Relaxed structures from a DFT study of the Σ43 (335)[1-10] symmetric tilt grain boundary in CsCl-type RuAl

They can include metastable forms and reference structures, such as a clean host or a free molecule. Learned potentials proposed many of the starting structures, and made any amorphous part.

One form of the boundary (54 Al and 54 Ru atoms), relaxed in r2SCAN:
108
Lattice="4.2186 0 0 2.1093 13.8317 0 0 0 25.0936" pbc="T T T"
Al 3.164 0.822 0.205
Ru 3.164 3.388 0.529
Al 3.164 5.937 0.696
Ru 3.164 8.493 0.747
Al 3.164 11.077 0.892
Ru 3.164 13.693 1.256
Al 1.055 2.44 1.67
Ru 1.055 4.977 1.873
Al 5.273 7.517 1.943
Ru 5.273 10.075 2.02
Al 5.273 12.629 2.149
Ru 3.164 1.517 2.842
Al 3.164 4.058 3.102
Ru 3.164 6.621 3.235
Al 3.164 9.18 3.203
Ru 3.164 11.754 3.389
Al 1.055 0.57 3.738
Al 1.055 5.631 4.335
Ru 1.055 3.078 4.386
Al 5.273 10.734 4.401
Ru 5.273 8.23 4.477
Ru 5.273 13.318 4.579
Al 3.164 2.077 5.731
Ru 3.164 4.661 5.731
Al 3.164 7.21 5.731
Ru 3.164 9.788 5.731
Al 3.164 12.294 5.731
Ru 5.273 13.318 6.882
Ru 5.273 8.23 6.984
Ru 1.055 3.078 7.075
Al 1.055 5.631 7.126
Al 5.273 10.734 7.061
Al 1.055 0.57 7.723
Ru 3.164 11.754 8.072
Ru 3.164 6.621 8.226
Al 3.164 9.18 8.258
Al 3.164 4.058 8.36
Ru 3.164 1.517 8.619
Al 5.273 12.629 9.313
Ru 5.273 10.075 9.441
Al 5.273 7.517 9.518
Ru 1.055 4.977 9.589
Al 1.055 2.44 9.792
Ru 3.164 13.693 10.206
Al 3.164 11.077 10.57
Ru 3.164 8.493 10.714
Al 3.164 5.937 10.766
Ru 3.164 3.388 10.932
Al 3.164 0.822 11.256
Ru 5.273 12.042 11.694
Al 5.273 9.478 11.921
Ru 1.055 6.916 12.004
Al 1.055 4.354 12.087
Ru 1.055 1.79 12.314
Al 3.164 13.009 12.752
Ru 3.164 10.444 13.076
Al 3.164 7.895 13.242
Ru 3.164 5.338 13.294
Al 3.164 2.754 13.438
Ru 3.164 0.139 13.802
Al 5.273 11.392 14.217
Ru 5.273 8.854 14.42
Al 1.055 6.314 14.49
Ru 1.055 3.757 14.567
Al 1.055 1.203 14.696
Ru 3.164 12.315 15.389
Al 3.164 9.774 15.649
Al 3.164 4.652 15.75
Ru 3.164 7.211 15.782
Ru 3.164 2.077 15.936
Al 5.273 13.262 16.285
Al 1.055 3.098 16.948
Al 5.273 8.2 16.882
Ru 5.273 10.754 16.933
Ru 1.055 5.602 17.024
Ru 1.055 0.514 17.126
Al 3.164 1.538 18.277
Ru 3.164 4.044 18.277
Al 3.164 6.621 18.277
Ru 3.164 9.171 18.277
Al 3.164 11.754 18.277
Ru 1.055 0.514 19.429
Ru 1.055 5.602 19.531
Al 1.055 3.098 19.607
Ru 5.273 10.754 19.622
Al 5.273 8.2 19.673
Al 5.273 13.262 20.27
Ru 3.164 2.077 20.619
Al 3.164 4.652 20.805
Ru 3.164 7.211 20.773
Al 3.164 9.774 20.906
Ru 3.164 12.315 21.166
Al 1.055 1.203 21.859
Ru 1.055 3.757 21.988
Al 1.055 6.314 22.065
Ru 5.273 8.854 22.135
Al 5.273 11.392 22.338
Ru 3.164 0.139 22.753
Al 3.164 2.754 23.116
Ru 3.164 5.338 23.261
Al 3.164 7.895 23.313
Ru 3.164 10.444 23.479
Al 3.164 13.009 23.803
Ru 1.055 1.79 24.241
Al 1.055 4.354 24.468
Ru 1.055 6.916 24.551
Al 5.273 9.478 24.634
Ru 5.273 12.042 24.861

One form of the boundary (52 Al and 52 Ru atoms), relaxed in r2SCAN:
104
Lattice="4.2186 0 0 2.1093 13.8317 0 0 0 24.2787" pbc="T T T"
Ru 3.164 0.795 0.244
Al 3.164 3.343 0.519
Ru 3.164 5.935 0.647
Al 3.164 8.555 0.745
Ru 3.164 11.168 0.982
Al 3.164 13.691 1.339
Ru 1.055 2.375 1.664
Al 1.055 4.954 1.812
Ru 5.273 7.559 1.881
Al 5.273 10.135 1.945
Ru 5.273 12.806 2.57
Al 3.164 1.491 2.893
Ru 3.164 4.049 3.063
Al 3.164 6.641 3.055
Ru 3.164 9.248 3.204
Al 3.164 11.859 3.467
Al 1.055 3.061 4.14
Ru 1.055 0.503 4.196
Al 5.273 8.224 4.232
Ru 1.055 5.692 4.301
Ru 5.273 10.817 4.386
Ru 3.164 2.087 5.545
Al 3.164 4.663 5.545
Ru 3.164 7.275 5.545
Al 3.164 9.796 5.545
Al 5.273 13.353 5.545
Ru 5.273 10.817 6.705
Ru 1.055 5.692 6.79
Ru 1.055 0.503 6.895
Al 5.273 8.224 6.859
Al 1.055 3.061 6.951
Al 3.164 11.859 7.624
Ru 3.164 9.248 7.887
Ru 3.164 4.049 8.028
Al 3.164 6.641 8.036
Al 3.164 1.491 8.198
Ru 5.273 12.806 8.521
Al 5.273 10.135 9.146
Ru 5.273 7.559 9.21
Al 1.055 4.954 9.279
Ru 1.055 2.375 9.427
Al 3.164 13.691 9.752
Ru 3.164 11.168 10.109
Al 3.164 8.555 10.346
Ru 3.164 5.935 10.444
Al 3.164 3.343 10.572
Ru 3.164 0.795 10.847
Al 5.273 12.105 11.218
Ru 5.273 9.524 11.52
Al 1.055 6.916 11.615
Ru 1.055 4.307 11.71
Al 1.055 1.726 12.012
Ru 3.164 13.037 12.383
Al 3.164 10.489 12.658
Ru 3.164 7.897 12.786
Al 3.164 5.276 12.884
Ru 3.164 2.664 13.122
Al 3.164 0.141 13.478
Ru 5.273 11.457 13.803
Ru 1.055 6.272 14.02
Al 5.273 8.877 13.952
Al 1.055 3.697 14.084
Ru 1.055 1.025 14.709
Al 3.164 12.341 15.032
Al 3.164 7.191 15.194
Ru 3.164 9.783 15.203
Ru 3.164 4.584 15.344
Al 3.164 1.973 15.606
Al 5.273 10.77 16.28
Ru 5.273 13.329 16.335
Al 1.055 5.608 16.372
Ru 5.273 8.14 16.441
Ru 1.055 3.015 16.525
Al 1.055 0.478 17.685
Al 3.164 4.036 17.685
Ru 3.164 6.557 17.685
Al 3.164 9.169 17.685
Ru 3.164 11.745 17.685
Ru 1.055 3.015 18.845
Ru 5.273 8.14 18.929
Al 1.055 5.608 18.998
Ru 5.273 13.329 19.035
Al 5.273 10.77 19.09
Al 3.164 1.973 19.764
Ru 3.164 4.584 20.026
Al 3.164 7.191 20.176
Ru 3.164 9.783 20.167
Al 3.164 12.341 20.337
Ru 1.055 1.025 20.661
Al 1.055 3.697 21.286
Ru 1.055 6.272 21.35
Al 5.273 8.877 21.418
Ru 5.273 11.457 21.566
Al 3.164 0.141 21.892
Ru 3.164 2.664 22.248
Al 3.164 5.276 22.485
Ru 3.164 7.897 22.583
Al 3.164 10.489 22.712
Ru 3.164 13.037 22.986
Al 1.055 1.726 23.357
Ru 1.055 4.307 23.66
Al 1.055 6.916 23.755
Ru 5.273 9.524 23.849
Al 5.273 12.105 24.152

One form of the boundary (54 Al and 54 Ru atoms), relaxed in r2SCAN:
108
Lattice="4.2186 0 0 2.1093 13.8317 0 0 0 25.0799" pbc="T T T"
Al 3.164 0.189 0.273
Ru 3.164 2.791 0.544
Al 3.164 5.368 0.694
Ru 3.164 7.938 0.776
Al 3.164 10.489 0.899
Ru 3.164 13.092 1.191
Al 1.055 1.897 1.781
Ru 1.055 4.434 1.898
Al 5.273 6.982 1.991
Ru 5.273 9.531 2.084
Al 5.273 12.105 2.313
Ru 3.164 0.873 2.745
Al 3.164 3.455 3.082
Ru 3.164 6.007 3.2
Al 3.164 8.576 3.284
Ru 3.164 11.141 3.435
Al 3.164 13.734 3.773
Ru 1.055 2.502 4.216
Al 1.055 5.032 4.405
Ru 5.273 7.595 4.467
Al 5.273 10.165 4.541
Ru 5.273 12.764 4.816
Al 3.164 1.572 5.289
Ru 3.164 4.111 5.691
Al 3.164 6.667 5.689
Ru 3.164 9.235 5.801
Al 3.164 11.799 5.865
Ru 1.055 0.564 6.333
Al 1.055 3.097 6.758
Al 5.273 8.263 6.891
Ru 1.055 5.729 6.971
Ru 5.273 10.833 7.049
Al 5.273 13.389 7.178
Ru 3.164 2.134 8.195
Al 3.164 4.714 8.257
Ru 3.164 7.281 8.255
Al 3.164 9.769 8.256
Ru 3.164 12.281 8.345
Al 1.055 0.829 8.843
Ru 1.055 5.746 9.522
Ru 5.273 10.778 9.51
Al 5.273 8.223 9.641
Ru 5.273 13.398 9.643
Al 1.055 3.258 9.77
Ru 3.164 9.166 10.718
Al 3.164 11.704 10.715
Ru 3.164 4.043 10.832
Al 3.164 6.604 10.828
Al 3.164 1.562 11.148
Ru 5.273 12.639 11.838
Al 5.273 10.011 11.998
Al 1.055 4.944 12.107
Ru 5.273 7.487 12.054
Ru 1.055 2.384 12.293
Al 3.164 13.643 12.813
Ru 3.164 11.041 13.084
Al 3.164 8.463 13.234
Ru 3.164 5.894 13.316
Al 3.164 3.343 13.439
Ru 3.164 0.74 13.731
Al 5.273 11.934 14.321
Ru 5.273 9.398 14.438
Al 1.055 6.849 14.531
Ru 1.055 4.3 14.623
Al 1.055 1.727 14.853
Ru 3.164 12.959 15.285
Al 3.164 10.376 15.622
Ru 3.164 7.825 15.74
Al 3.164 5.256 15.824
Ru 3.164 2.69 15.975
Al 3.164 0.097 16.313
Ru 5.273 11.329 16.756
Al 5.273 8.8 16.945
Ru 1.055 6.236 17.007
Al 1.055 3.667 17.081
Ru 1.055 1.067 17.356
Al 3.164 12.26 17.829
Al 3.164 7.165 18.229
Ru 3.164 9.721 18.231
Ru 3.164 4.596 18.341
Al 3.164 2.033 18.405
Ru 5.273 13.268 18.873
Al 5.273 10.735 19.298
Al 1.055 5.569 19.431
Ru 5.273 8.102 19.511
Ru 1.055 2.999 19.589
Al 1.055 0.443 19.718
Ru 3.164 11.698 20.734
Al 3.164 4.063 20.796
Ru 3.164 6.55 20.795
Al 3.164 9.117 20.797
Ru 3.164 1.551 20.885
Al 5.273 13.003 21.383
Ru 1.055 3.053 22.049
Ru 5.273 8.086 22.062
Ru 1.055 0.434 22.183
Al 1.055 5.608 22.181
Al 5.273 10.574 22.31
Al 3.164 2.128 23.255
Ru 3.164 4.666 23.258
Al 3.164 7.228 23.368
Ru 3.164 9.789 23.372
Al 3.164 12.27 23.688
Ru 1.055 1.192 24.378
Al 1.055 3.821 24.538
Ru 1.055 6.344 24.594
Al 5.273 8.888 24.647
Ru 5.273 11.448 24.833

One form of the boundary (108 Al and 108 Ru atoms), relaxed in r2SCAN:
216
Lattice="8.4373 0 0 2.1093 13.8317 0 0 0 25.1014" pbc="T T T"
Al 7.429 0.824 0.119
Al 3.16 0.863 0.218
Ru 3.177 3.404 0.469
Ru 7.396 3.393 0.457
Al 3.178 5.949 0.637
Al 7.397 5.933 0.627
Ru 3.177 8.499 0.683
Ru 7.402 8.483 0.679
Al 3.191 11.078 0.841
Al 7.394 11.055 0.831
Ru 7.418 13.653 1.093
Ru 3.172 13.687 1.216
Al 1.066 2.436 1.57
Al 5.275 2.448 1.593
Ru 1.069 4.981 1.801
Ru 5.288 4.976 1.822
Al 5.286 7.515 1.884
Al 9.505 7.531 1.879
Ru 5.29 10.063 1.966
Ru 9.507 10.112 1.973
Al 5.302 12.614 2.082
Al 9.517 12.734 2.305
Ru 7.41 1.517 2.697
Ru 3.138 1.496 2.785
Al 7.391 4.035 3.042
Al 3.193 4.074 3.034
Al 3.17 9.19 3.142
Al 7.402 9.157 3.138
Ru 3.173 6.639 3.174
Ru 7.393 6.612 3.172
Ru 7.379 11.707 3.314
Ru 3.21 11.765 3.343
Al 5.372 0.435 3.403
Al 0.948 0.524 3.737
Ru 1.116 3.092 4.244
Ru 5.258 3.054 4.316
Al 1.063 5.638 4.269
Al 5.279 5.636 4.28
Al 5.275 10.759 4.341
Al 9.515 10.792 4.342
Ru 5.277 8.241 4.425
Ru 9.505 8.256 4.414
Ru 5.34 13.436 4.471
Ru 9.461 13.334 4.944
Al 7.61 2.161 5.585
Ru 5.377 0.871 5.749
Al 3.033 2.153 5.733
Ru 3.171 4.697 5.679
Ru 7.375 4.685 5.668
Al 3.158 7.235 5.675
Al 7.397 7.209 5.665
Ru 3.166 9.812 5.671
Ru 7.388 9.764 5.677
Al 7.328 12.186 5.674
Al 3.237 12.338 5.668
Ru 5.292 13.355 6.841
Ru 5.273 8.249 6.92
Ru 9.489 8.291 6.915
Ru 5.308 3.092 7.047
Al 5.251 10.746 6.998
Al 9.497 10.854 6.965
Ru 1.057 3.091 7.079
Al 1.049 5.659 7.061
Al 5.269 5.661 7.058
Al 0.966 0.546 7.6
Al 5.219 0.436 8.033
Ru 7.343 11.732 8.035
Ru 3.175 11.778 8.004
Ru 3.154 6.635 8.162
Ru 7.377 6.628 8.164
Al 3.147 9.191 8.194
Al 7.38 9.171 8.213
Al 3.171 4.066 8.299
Al 7.383 4.051 8.317
Ru 3.081 1.524 8.605
Ru 7.336 1.488 8.558
Al 9.468 12.715 9.124
Ru 9.483 10.133 9.341
Al 5.261 12.659 9.269
Al 9.481 7.547 9.448
Ru 5.256 10.079 9.382
Ru 1.047 4.985 9.527
Ru 5.264 4.985 9.516
Al 5.263 7.526 9.46
Al 1.006 2.435 9.778
Al 5.232 2.464 9.761
Ru 3.123 13.694 10.115
Ru 7.381 13.646 10.3
Al 7.367 11.048 10.522
Al 3.143 11.085 10.509
Ru 3.153 8.498 10.645
Al 3.154 5.947 10.699
Al 7.373 5.932 10.704
Ru 7.368 8.485 10.66
Ru 3.137 3.404 10.884
Ru 7.357 3.384 10.884
Al 7.402 0.836 11.219
Al 3.1 0.857 11.166
Ru 5.259 12.036 11.64
Ru 9.468 12.054 11.587
Al 9.485 9.484 11.833
Ru 5.258 6.912 11.946
Ru 9.48 6.919 11.938
Al 5.254 9.468 11.859
Al 1.027 4.348 12.035
Al 5.257 4.359 12.029
Ru 1.035 1.777 12.342
Ru 5.25 1.79 12.255
Al 3.118 13.007 12.67
Al 7.387 12.968 12.769
Ru 3.15 10.439 13.008
Ru 7.37 10.427 13.02
Ru 3.144 5.348 13.23
Ru 7.37 5.333 13.233
Al 3.15 7.898 13.177
Al 7.369 7.883 13.188
Al 3.152 2.777 13.382
Al 7.356 2.754 13.392
Ru 3.129 0.179 13.644
Ru 7.375 0.145 13.767
Al 5.271 11.384 14.143
Al 9.481 11.396 14.12
Al 1.042 6.301 14.43
Al 5.26 6.317 14.435
Ru 5.259 8.856 14.373
Ru 9.477 8.851 14.351
Ru 1.039 3.72 14.524
Ru 5.256 3.768 14.517
Al 5.244 1.218 14.633
Al 1.03 1.098 14.856
Ru 3.137 12.315 15.248
Ru 7.408 12.336 15.336
Al 3.155 9.797 15.592
Al 7.353 9.758 15.585
Al 7.376 4.642 15.693
Al 3.144 4.674 15.689
Ru 3.153 7.22 15.723
Ru 7.374 7.193 15.725
Ru 3.167 2.125 15.865
Ru 7.337 2.067 15.893
Al 5.175 13.397 15.954
Al 9.598 13.307 16.288
Al 5.268 8.196 16.831
Al 9.484 8.193 16.82
Ru 9.43 10.74 16.794
Al 1.032 3.04 16.892
Al 5.271 3.073 16.892
Ru 5.288 10.778 16.866
Ru 5.207 0.396 17.021
Ru 1.042 5.576 16.965
Ru 5.269 5.591 16.975
Ru 1.085 0.498 17.495
Al 2.936 11.67 18.135
Al 7.31 1.494 18.219
Al 3.218 1.646 18.224
Ru 7.381 4.02 18.222
Ru 3.159 4.067 18.228
Al 3.15 6.623 18.216
Al 7.389 6.597 18.226
Ru 3.172 9.147 18.219
Ru 7.376 9.135 18.23
Al 7.513 11.678 18.283
Ru 5.169 12.961 18.3
Ru 5.254 0.476 19.392
Al 1.049 2.978 19.516
Al 5.295 3.085 19.549
Ru 1.058 5.54 19.465
Ru 5.274 5.582 19.47
Al 5.278 8.171 19.608
Al 9.498 8.173 19.611
Ru 5.238 10.74 19.597
Ru 9.49 10.741 19.63
Al 9.581 13.286 20.151
Ru 3.204 2.099 20.586
Ru 7.372 2.053 20.555
Al 5.327 13.396 20.584
Al 7.4 4.641 20.745
Ru 3.17 7.204 20.715
Ru 7.393 7.197 20.713
Al 3.167 4.661 20.764
Al 7.376 9.766 20.85
Al 3.164 9.781 20.868
Ru 3.211 12.344 21.108
Ru 7.466 12.308 21.156
Al 1.079 1.117 21.675
Al 5.286 1.173 21.819
Ru 1.064 3.699 21.891
Ru 5.291 3.753 21.933
Al 1.066 6.285 21.999
Al 5.284 6.306 22.011
Ru 5.283 8.847 22.066
Ru 9.499 8.846 22.077
Al 5.315 11.368 22.312
Al 9.541 11.397 22.329
Ru 7.424 0.138 22.666
Ru 3.165 0.185 22.851
Al 7.403 2.747 23.059
Al 3.18 2.784 23.073
Ru 3.178 5.347 23.211
Ru 7.394 5.334 23.196
Al 3.174 7.9 23.254
Al 7.393 7.885 23.25
Ru 3.19 10.447 23.434
Ru 7.41 10.428 23.434
Al 7.447 12.974 23.717
Al 3.145 12.996 23.77
Ru 1.079 1.778 24.138
Ru 5.288 1.796 24.19
Al 1.062 4.348 24.384
Al 5.292 4.364 24.409
Ru 1.066 6.912 24.489
Ru 5.289 6.92 24.496
Al 5.29 9.472 24.58
Al 9.519 9.484 24.586
Ru 5.297 12.041 24.805
Ru 9.511 12.055 24.893

One form of the boundary (54 Al and 54 Ru atoms), relaxed in r2SCAN:
108
Lattice="4.2186 0 0 2.1093 13.8317 0 0 0 25.0546" pbc="T T T"
Al 4.219 8.725 0.291
Ru 4.219 11.29 0.49
Al 2.109 0 0.59
Ru 2.109 2.542 0.689
Al 2.109 5.107 0.888
Ru 2.109 7.734 1.307
Al 2.109 10.307 1.674
Ru 2.109 12.854 1.803
Al 4.219 1.59 1.893
Ru 4.219 4.166 2.031
Al 4.219 6.805 2.401
Ru 4.219 9.354 2.792
Al 4.219 11.877 3.014
Ru 2.109 0.604 3.075
Al 2.109 3.172 3.139
Ru 2.109 5.783 3.345
Al 2.109 8.421 3.866
Ru 2.109 10.946 4.29
Al 2.109 13.515 4.291
Ru 4.219 2.265 4.401
Al 4.219 4.837 4.418
Ru 4.219 7.454 5.001
Al 4.219 9.94 5.404
Al 2.109 1.293 5.485
Ru 2.109 3.874 5.627
Al 2.109 6.413 5.647
Ru 4.219 12.578 5.599
Ru 4.219 0.303 6.853
Al 4.219 2.816 6.853
Ru 4.219 5.348 6.853
Ru 2.109 8.838 6.853
Al 2.109 11.477 6.853
Ru 2.109 3.874 8.079
Al 2.109 6.413 8.059
Ru 4.219 12.578 8.107
Al 2.109 1.293 8.221
Al 4.219 9.94 8.302
Ru 4.219 7.454 8.705
Ru 4.219 2.265 9.305
Al 4.219 4.837 9.289
Ru 2.109 10.946 9.417
Al 2.109 13.515 9.415
Al 2.109 8.421 9.84
Ru 2.109 5.783 10.361
Ru 2.109 0.604 10.632
Al 2.109 3.172 10.568
Al 4.219 11.877 10.693
Ru 4.219 9.354 10.914
Al 4.219 6.805 11.305
Ru 4.219 4.166 11.675
Al 4.219 1.59 11.813
Ru 2.109 12.854 11.904
Al 2.109 10.307 12.032
Ru 2.109 7.734 12.399
Al 2.109 5.107 12.819
Ru 2.109 2.542 13.018
Al 2.109 0 13.117
Ru 4.219 11.29 13.216
Al 4.219 8.725 13.415
Ru 4.219 6.098 13.835
Al 4.219 3.525 14.201
Ru 4.219 0.978 14.33
Al 2.109 12.241 14.421
Ru 2.109 9.665 14.558
Al 2.109 7.027 14.928
Ru 2.109 4.477 15.32
Al 2.109 1.955 15.541
Ru 4.219 13.228 15.602
Al 4.219 10.66 15.666
Ru 4.219 8.049 15.873
Al 4.219 5.411 16.393
Al 4.219 0.317 16.818
Ru 4.219 2.886 16.817
Al 2.109 8.995 16.945
Ru 2.109 11.567 16.928
Ru 2.109 6.378 17.528
Al 2.109 3.892 17.932
Al 4.219 12.539 18.013
Ru 2.109 1.253 18.126
Al 4.219 7.419 18.174
Ru 4.219 9.957 18.155
Al 4.219 2.355 19.38
Ru 4.219 4.994 19.38
Ru 2.109 8.484 19.38
Al 2.109 11.016 19.38
Ru 2.109 13.528 19.38
Ru 2.109 1.253 20.635
Al 4.219 7.419 20.587
Ru 4.219 9.957 20.606
Al 4.219 12.539 20.748
Al 2.109 3.892 20.829
Ru 2.109 6.378 21.233
Al 2.109 8.995 21.816
Ru 2.109 11.567 21.832
Al 4.219 0.317 21.943
Ru 4.219 2.886 21.944
Al 4.219 5.411 22.368
Ru 4.219 8.049 22.888
Al 4.219 10.66 23.095
Al 2.109 1.955 23.22
Ru 4.219 13.228 23.159
Ru 2.109 4.477 23.441
Al 2.109 7.027 23.833
Ru 2.109 9.665 24.202
Al 2.109 12.241 24.34
Ru 4.219 0.978 24.431
Al 4.219 3.525 24.56
Ru 4.219 6.098 24.926

The cleaved cell (54 Al and 54 Ru atoms, net moment 7.3 μB), relaxed in r2SCAN:
108
Lattice="4.2186 0 0 2.1093 13.8317 0 0 0 38.0936" pbc="T T F"
Ru 5.274 13.198 6.947
Al 5.274 10.62 7.074
Ru 5.274 8.122 7.338
Al 1.056 5.554 7.456
Ru 1.056 3.049 7.659
Al 1.056 0.502 7.878
Ru 3.165 11.798 7.991
Ru 3.165 6.698 8.42
Al 3.165 9.24 8.395
Al 3.165 4.084 8.723
Ru 3.165 1.462 8.8
Al 5.274 12.66 9.352
Ru 5.274 10.111 9.516
Al 5.274 7.558 9.767
Ru 1.056 5.012 9.867
Al 1.056 2.422 10.069
Ru 3.165 13.668 10.338
Al 3.165 11.101 10.629
Ru 3.165 8.537 10.887
Al 3.165 5.973 10.984
Ru 3.165 3.384 11.181
Al 3.165 0.804 11.417
Ru 5.274 12.047 11.77
Al 5.274 9.498 12.044
Ru 5.274 6.927 12.208
Al 1.056 4.349 12.318
Ru 1.056 1.754 12.502
Al 3.165 12.985 12.891
Ru 3.165 10.435 13.195
Al 3.165 7.895 13.416
Ru 3.165 5.33 13.497
Al 3.165 2.727 13.646
Ru 3.165 0.111 13.961
Al 5.274 11.392 14.33
Ru 5.274 8.862 14.58
Al 1.056 6.311 14.683
Ru 1.056 3.737 14.767
Al 1.056 1.166 14.876
Ru 3.165 12.299 15.54
Al 3.165 9.772 15.802
Al 3.165 4.644 15.938
Ru 3.165 7.214 15.964
Ru 3.165 2.058 16.12
Al 5.274 13.249 16.433
Al 5.274 8.197 17.049
Al 1.056 3.075 17.132
Ru 5.274 10.752 17.114
Ru 1.056 5.594 17.211
Ru 1.056 0.487 17.307
Al 3.165 1.519 18.455
Ru 3.165 4.034 18.452
Al 3.165 6.626 18.458
Ru 3.165 9.185 18.452
Al 3.165 11.762 18.456
Ru 1.056 0.495 19.615
Ru 1.056 5.61 19.711
Al 1.056 3.09 19.775
Ru 5.274 10.761 19.797
Al 5.274 8.212 19.867
Al 5.274 13.254 20.475
Ru 3.165 2.065 20.79
Al 3.165 4.656 20.96
Ru 3.165 7.228 20.95
Al 3.165 9.785 21.103
Ru 3.165 12.315 21.376
Al 1.056 1.19 22.043
Ru 1.056 3.757 22.139
Al 1.056 6.335 22.244
Ru 5.274 8.884 22.34
Al 5.274 11.411 22.589
Ru 3.165 0.127 22.953
Al 3.165 2.746 23.253
Ru 3.165 5.352 23.393
Al 3.165 7.914 23.5
Ru 3.165 10.46 23.706
Al 3.165 13.011 24.038
Ru 1.056 1.784 24.416
Al 1.056 4.382 24.586
Ru 5.274 6.958 24.732
Al 5.274 9.513 24.876
Ru 5.274 12.056 25.158
Al 3.165 0.788 25.463
Ru 3.165 3.383 25.703
Al 3.165 5.968 25.873
Ru 3.165 8.536 26.042
Al 3.165 11.101 26.241
Ru 3.165 13.679 26.598
Al 1.056 2.457 26.91
Ru 1.056 5.033 27.039
Al 5.274 7.6 27.254
Ru 5.274 10.149 27.401
Al 5.274 12.727 27.69
Ru 3.165 1.461 27.966
Al 3.165 4.044 28.135
Ru 3.165 6.628 28.354
Al 3.165 9.174 28.514
Ru 3.165 11.734 28.739
Al 1.056 0.528 29.097
Ru 1.056 3.181 29.436
Al 1.056 5.735 29.51
Ru 5.274 8.288 29.831
Al 5.274 10.805 29.88
Ru 5.274 13.321 30.237
Al 3.165 2.055 30.366
Ru 3.165 4.629 30.555
Al 3.165 7.176 30.777
Ru 3.165 9.76 30.957
Al 3.165 12.282 31.147

The cleaved cell (54 Al and 54 Ru atoms, net moment 6.2 μB), relaxed in r2SCAN:
108
Lattice="4.2186 0 0 2.1093 13.8317 0 0 0 38.0936" pbc="T T F"
Ru 5.274 13.105 6.72
Al 5.274 10.469 6.797
Ru 5.274 7.922 7.257
Al 1.056 0.555 7.595
Ru 3.165 11.818 7.666
Al 3.165 9.27 8.143
Ru 3.165 6.759 8.27
Al 3.165 4.104 8.464
Ru 3.165 1.437 8.571
Al 5.274 12.67 9.102
Ru 5.274 10.125 9.255
Ru 1.056 5.135 9.432
Al 5.274 7.635 9.648
Al 1.056 2.518 9.689
Ru 3.165 13.702 10.058
Al 3.165 11.138 10.353
Ru 3.165 8.577 10.639
Al 3.165 5.993 10.759
Ru 3.165 3.422 10.852
Al 3.165 0.838 11.135
Ru 5.274 12.078 11.492
Al 5.274 9.535 11.803
Al 1.056 4.385 11.949
Ru 5.274 6.949 12.006
Ru 1.056 1.807 12.174
Al 3.165 13.033 12.6
Ru 3.165 10.484 12.927
Ru 3.165 5.368 13.22
Al 3.165 7.945 13.17
Al 3.165 2.765 13.328
Ru 3.165 0.155 13.672
Al 5.274 11.431 14.056
Ru 5.274 8.895 14.323
Ru 1.056 3.786 14.45
Al 1.056 6.348 14.458
Al 1.056 1.223 14.563
Ru 3.165 12.343 15.26
Al 3.165 9.815 15.538
Al 3.165 4.683 15.654
Ru 3.165 7.256 15.708
Ru 3.165 2.108 15.815
Al 5.274 13.295 16.143
Al 1.056 3.111 16.823
Al 5.274 8.238 16.794
Ru 5.274 10.803 16.837
Ru 1.056 0.531 17.005
Ru 1.056 5.616 16.953
Al 3.165 1.567 18.155
Ru 3.165 4.08 18.164
Al 3.165 6.67 18.193
Ru 3.165 9.224 18.186
Al 3.165 11.803 18.185
Ru 1.056 0.546 19.311
Ru 1.056 5.656 19.448
Al 1.056 3.138 19.484
Ru 5.274 10.797 19.523
Al 5.274 8.254 19.599
Al 5.274 13.297 20.175
Ru 3.165 2.111 20.495
Al 3.165 4.696 20.683
Ru 3.165 7.268 20.683
Al 3.165 9.823 20.833
Ru 3.165 12.351 21.083
Al 1.056 1.224 21.737
Ru 1.056 3.799 21.858
Al 1.056 6.377 21.976
Ru 5.274 8.927 22.067
Al 5.274 11.452 22.305
Ru 3.165 0.165 22.654
Al 3.165 2.787 22.963
Ru 3.165 5.393 23.124
Al 3.165 7.954 23.23
Ru 3.165 10.499 23.432
Al 3.165 13.042 23.728
Ru 1.056 1.823 24.102
Al 1.056 4.427 24.32
Ru 5.274 7.002 24.461
Al 5.274 9.554 24.609
Ru 5.274 12.095 24.883
Al 3.165 0.834 25.155
Ru 3.165 3.431 25.419
Al 3.165 6.001 25.618
Ru 3.165 8.564 25.769
Al 3.165 11.126 25.969
Ru 3.165 13.695 26.27
Al 1.056 2.479 26.543
Ru 1.056 5.071 26.797
Al 5.274 7.638 27.003
Ru 5.274 10.194 27.134
Al 5.274 12.768 27.423
Ru 3.165 1.495 27.643
Al 3.165 4.091 27.914
Ru 3.165 6.663 28.116
Al 3.165 9.218 28.233
Ru 3.165 11.784 28.491
Al 1.056 0.524 28.736
Ru 1.056 3.109 28.981
Al 1.056 5.726 29.282
Ru 5.274 8.37 29.56
Al 5.274 10.91 29.626
Ru 5.274 13.448 29.997
Al 3.165 2.151 30.115
Ru 3.165 4.695 30.445
Al 3.165 7.25 30.518
Ru 3.165 9.804 30.672
Al 3.165 12.357 30.918
Ru 1.056 1.107 31.176
Al 1.056 3.635 31.374
